Relaxed structures from a DFT study of MeSH adsorbed on β-Si3N4(0001) with 6.0 F and 6.0 NH per nm²

They can include metastable forms and reference structures, such as a clean host or a free molecule. Learned potentials proposed many of the starting structures, and made any amorphous part.

A slab (CF9H31N60SSi45), relaxed in r2SCAN+rVV10 with the first 60 atoms held:
147
Lattice="13.1581 0 0 -6.5791 11.3953 0 0 0 29" pbc="T T F"
H 10.907 0.976 5
H 6.859 1.361 5
H 1.971 1.461 5
H 4.328 4.775 5
H 0.28 5.159 5
H 8.55 5.26 5
H -2.251 8.573 5
H 6.859 8.957 5
H 1.971 9.058 5
H 4.546 1.866 5.36
H -0.657 2.727 5.36
H 9.268 3.005 5.359
H -2.033 5.664 5.36
H 5.922 6.525 5.36
H 2.689 6.803 5.359
H 4.546 9.463 5.36
H -0.657 10.323 5.36
H -3.89 10.602 5.359
N 8.772 0 6.197
Si 10.487 0.212 6.197
Si 7.731 1.379 6.197
Si 1.52 2.207 6.197
N -0.203 2.392 6.197
N 4.609 2.426 6.197
N 8.752 2.779 6.197
N 2.193 3.798 6.197
Si 3.908 4.011 6.197
Si 1.152 5.177 6.197
Si 8.099 6.006 6.197
N -1.97 6.225 6.197
N 6.376 6.191 6.197
N 2.173 6.577 6.197
N -4.386 7.597 6.197
Si -2.672 7.809 6.197
Si 7.731 8.975 6.197
Si 1.52 9.804 6.197
N -0.203 9.989 6.197
N 4.609 10.023 6.197
N -4.406 10.375 6.197
N 4.386 0 7.649
N 10.985 1.02 7.649
N 1.97 1.372 7.649
N 6.782 1.406 7.649
Si 5.059 1.591 7.649
Si -1.152 2.42 7.649
Si 9.251 3.586 7.649
N -2.193 3.799 7.649
N 4.406 4.818 7.649
N 0.203 5.205 7.649
N 8.549 5.171 7.649
Si -1.52 5.389 7.649
Si 5.427 6.218 7.649
Si 2.672 7.384 7.649
N 4.386 7.597 7.649
N -2.173 8.617 7.649
N 1.97 8.969 7.649
N 6.782 9.003 7.649
Si 5.059 9.188 7.649
Si -1.152 10.017 7.649
Si -3.908 11.183 7.649
N 8.772 0.001 9.104
Si 10.488 0.202 9.092
Si 7.738 1.385 9.092
Si 1.511 2.211 9.092
N -0.218 2.386 9.104
N 4.62 2.416 9.104
N 8.756 2.793 9.104
N 2.193 3.799 9.104
Si 3.909 4.001 9.092
Si 1.16 5.184 9.092
Si 8.09 6.01 9.092
N -1.958 6.214 9.104
N 6.361 6.184 9.103
N 2.176 6.593 9.105
N -4.386 7.597 9.103
Si -2.67 7.8 9.093
Si 7.739 8.983 9.092
Si 1.509 9.808 9.092
N -0.219 9.985 9.105
N 4.621 10.013 9.104
N -4.404 10.393 9.106
N 10.951 1.028 10.537
N 1.995 1.4 10.537
N 6.791 1.371 10.536
N 4.371 4.829 10.535
N 0.213 5.171 10.535
N 8.576 5.197 10.535
N -2.209 8.625 10.537
N 1.996 8.997 10.536
N 6.791 8.963 10.533
Si 5.074 1.588 10.571
Si -1.161 2.406 10.57
Si 9.244 3.602 10.57
Si -1.504 5.387 10.57
Si 5.419 6.205 10.57
Si 2.665 7.402 10.57
Si 5.078 9.185 10.569
Si -1.164 10.003 10.572
Si -3.919 11.196 10.58
N 4.383 -0.001 10.676
N -2.192 3.797 10.673
N 4.386 7.597 10.675
N -0.14 2.353 11.947
N 4.61 2.502 11.944
N 8.687 2.743 11.944
N 6.441 6.146 11.944
N -1.969 6.296 11.944
N 2.104 6.549 11.946
N -0.14 9.951 11.945
N 4.613 10.098 11.944
Si 10.464 0.23 11.981
Si 7.725 1.351 11.981
Si 1.549 2.227 11.975
Si 3.887 4.032 11.979
Si 1.147 5.155 11.979
Si 8.129 6.016 11.981
Si -2.692 7.827 11.984
Si 7.725 8.943 11.98
Si 1.546 9.816 11.98
N -4.487 10.343 11.951
N 8.772 0.001 12.134
N 2.194 3.807 12.129
N -4.384 7.596 12.134
H 4.632 1.976 12.809
H -0.6 2.632 12.804
H 9.118 3.034 12.812
H -1.941 5.775 12.811
H 5.977 6.398 12.808
H 2.545 6.833 12.812
H 4.624 9.567 12.806
H -0.611 10.172 12.814
H -4.065 10.591 12.845
F 6.738 8.887 13.234
F 10.928 1.066 13.259
F 6.768 1.33 13.256
F 2.057 1.422 13.255
F 4.344 4.872 13.255
F 0.188 5.125 13.254
F 8.628 5.194 13.253
F -2.214 8.659 13.253
F 2.048 8.999 13.255
H 0.274 0.092 14.439
C -6.097 11.034 15.405
H 2.812 0.137 15.48
S -4.414 10.356 15.466
H 6.392 10.189 15.552
H 0.328 0.356 16.208

A slab (CF9H31N60SSi45), relaxed in r2SCAN+rVV10 with the first 60 atoms held:
147
Lattice="13.1581 0 0 -6.5791 11.3953 0 0 0 29" pbc="T T F"
H 10.907 0.976 5
H 6.859 1.361 5
H 1.971 1.461 5
H 4.328 4.775 5
H 0.28 5.159 5
H 8.55 5.26 5
H -2.251 8.573 5
H 6.859 8.957 5
H 1.971 9.058 5
H 4.546 1.866 5.36
H -0.657 2.727 5.36
H 9.268 3.005 5.359
H -2.033 5.664 5.36
H 5.922 6.525 5.36
H 2.689 6.803 5.359
H 4.546 9.463 5.36
H -0.657 10.323 5.36
H -3.89 10.602 5.359
N 8.772 0 6.197
Si 10.487 0.212 6.197
Si 7.731 1.379 6.197
Si 1.52 2.207 6.197
N -0.203 2.392 6.197
N 4.609 2.426 6.197
N 8.752 2.779 6.197
N 2.193 3.798 6.197
Si 3.908 4.011 6.197
Si 1.152 5.177 6.197
Si 8.099 6.006 6.197
N -1.97 6.225 6.197
N 6.376 6.191 6.197
N 2.173 6.577 6.197
N -4.386 7.597 6.197
Si -2.672 7.809 6.197
Si 7.731 8.975 6.197
Si 1.52 9.804 6.197
N -0.203 9.989 6.197
N 4.609 10.023 6.197
N -4.406 10.375 6.197
N 4.386 0 7.649
N 10.985 1.02 7.649
N 1.97 1.372 7.649
N 6.782 1.406 7.649
Si 5.059 1.591 7.649
Si -1.152 2.42 7.649
Si 9.251 3.586 7.649
N -2.193 3.799 7.649
N 4.406 4.818 7.649
N 0.203 5.205 7.649
N 8.549 5.171 7.649
Si -1.52 5.389 7.649
Si 5.427 6.218 7.649
Si 2.672 7.384 7.649
N 4.386 7.597 7.649
N -2.173 8.617 7.649
N 1.97 8.969 7.649
N 6.782 9.003 7.649
Si 5.059 9.188 7.649
Si -1.152 10.017 7.649
Si -3.908 11.183 7.649
N 8.772 0 9.104
Si 10.488 0.202 9.092
Si 7.738 1.385 9.093
Si 1.51 2.211 9.092
N -0.218 2.386 9.103
N 4.621 2.416 9.104
N 8.755 2.794 9.104
N 2.193 3.799 9.103
Si 3.91 4 9.092
Si 1.16 5.184 9.092
Si 8.089 6.01 9.092
N -1.959 6.214 9.103
N 6.361 6.185 9.104
N 2.176 6.593 9.105
N -4.386 7.598 9.105
Si -2.669 7.8 9.093
Si 7.739 8.984 9.092
Si 1.509 9.808 9.092
N -0.219 9.984 9.105
N 4.621 10.012 9.104
N -4.404 10.393 9.105
N 10.952 1.025 10.537
N 1.994 1.4 10.536
N 6.792 1.373 10.537
N 4.372 4.827 10.536
N 0.213 5.17 10.534
N 8.575 5.197 10.536
N -2.207 8.623 10.538
N 1.994 8.997 10.537
N 6.792 8.966 10.535
Si 5.075 1.588 10.571
Si -1.162 2.405 10.569
Si 9.243 3.602 10.57
Si -1.504 5.384 10.567
Si 5.418 6.205 10.57
Si 2.664 7.402 10.571
Si 5.077 9.185 10.57
Si -1.164 10.004 10.572
Si -3.917 11.198 10.578
N 4.385 0 10.672
N 10.965 3.795 10.669
N 4.385 7.597 10.675
N -0.142 2.356 11.944
N 4.608 2.499 11.946
N 8.688 2.744 11.945
N 6.44 6.151 11.944
N -1.972 6.289 11.941
N 2.103 6.548 11.946
N -0.143 9.954 11.948
N 4.612 10.095 11.946
N -4.475 10.344 11.95
Si 10.464 0.229 11.982
Si 7.725 1.352 11.982
Si 1.546 2.225 11.976
Si 3.886 4.029 11.981
Si 1.146 5.153 11.979
Si 8.127 6.017 11.981
Si -2.688 7.821 11.982
Si 7.731 8.95 11.977
Si 1.543 9.817 11.982
N 8.772 0.001 12.135
N 2.192 3.805 12.129
N -4.383 7.598 12.139
H 4.61 1.965 12.807
H -0.606 2.616 12.806
H 9.123 3.033 12.812
H -1.935 5.77 12.809
H 5.973 6.39 12.81
H 2.543 6.831 12.813
H 4.603 9.557 12.804
H -0.611 10.198 12.812
H -4.037 10.594 12.839
F 6.761 8.909 13.249
F 10.929 1.066 13.258
F 6.769 1.332 13.256
F 2.044 1.421 13.257
F 4.344 4.873 13.254
F 0.187 5.126 13.253
F 8.623 5.198 13.257
F -2.205 8.635 13.262
F 2.049 8.998 13.254
H -6.181 11.04 14.646
H -4.345 9.118 15.165
S -3.95 10.388 15.35
C -5.596 11.122 15.559
H 1.151 0.78 15.775
H -6.12 10.665 16.395
